Relaxed crystal structures

CoPTe (P213), relaxed in r2SCAN:
{"group": "P2_13", "cell": {"a": 5.834}, "sites": [["Co", "4a", 0.9805, 0.9805, 0.9805], ["P", "4a", 0.3777, 0.3777, 0.3777], ["Te", "4a", 0.6256, 0.6256, 0.6256]]}

RhPTe (P213), relaxed in r2SCAN:
{"group": "P2_13", "cell": {"a": 6.065}, "sites": [["Rh", "4a", 0.9808, 0.9808, 0.9808], ["P", "4a", 0.3815, 0.3815, 0.3815], ["Te", "4a", 0.6204, 0.6204, 0.6204]]}

RhPTe (Pbca), relaxed in r2SCAN:
{"group": "Pbca", "cell": {"a": 6.067, "b": 6.173, "c": 12.196}, "sites": [["Rh", "8c", 0.0211, 0.1772, 0.1145], ["P", "8c", 0.1272, 0.6769, 0.5632], ["Te", "8c", 0.1165, 0.0725, 0.3258]]}

NiPt3P8 (R-3), relaxed in r2SCAN:
{"group": "R-3", "cell": {"a": 8.013, "c": 9.807}, "sites": [["Ni", "3a", 0, 0, 0], ["Pt", "9e", 0.5, 0, 0], ["P", "6c", 0, 0, 0.3901], ["P", "18f", 0.2341, 0.9805, 0.8736]]}

Rh3IrP4Te4 (R3), relaxed in r2SCAN:
{"group": "R3", "cell": {"a": 8.572, "c": 10.515}, "sites": [["Ir", "3a", 0, 0, 0.98], ["Rh", "9b", 0.1408, 0.3207, 0.3392], ["P", "3a", 0, 0, 0.3809], ["P", "9b", 0.6753, 0.5861, 0.2059], ["Te", "3a", 0, 0, 0.6198], ["Te", "9b", 0.9942, 0.7465, 0.1266]]}
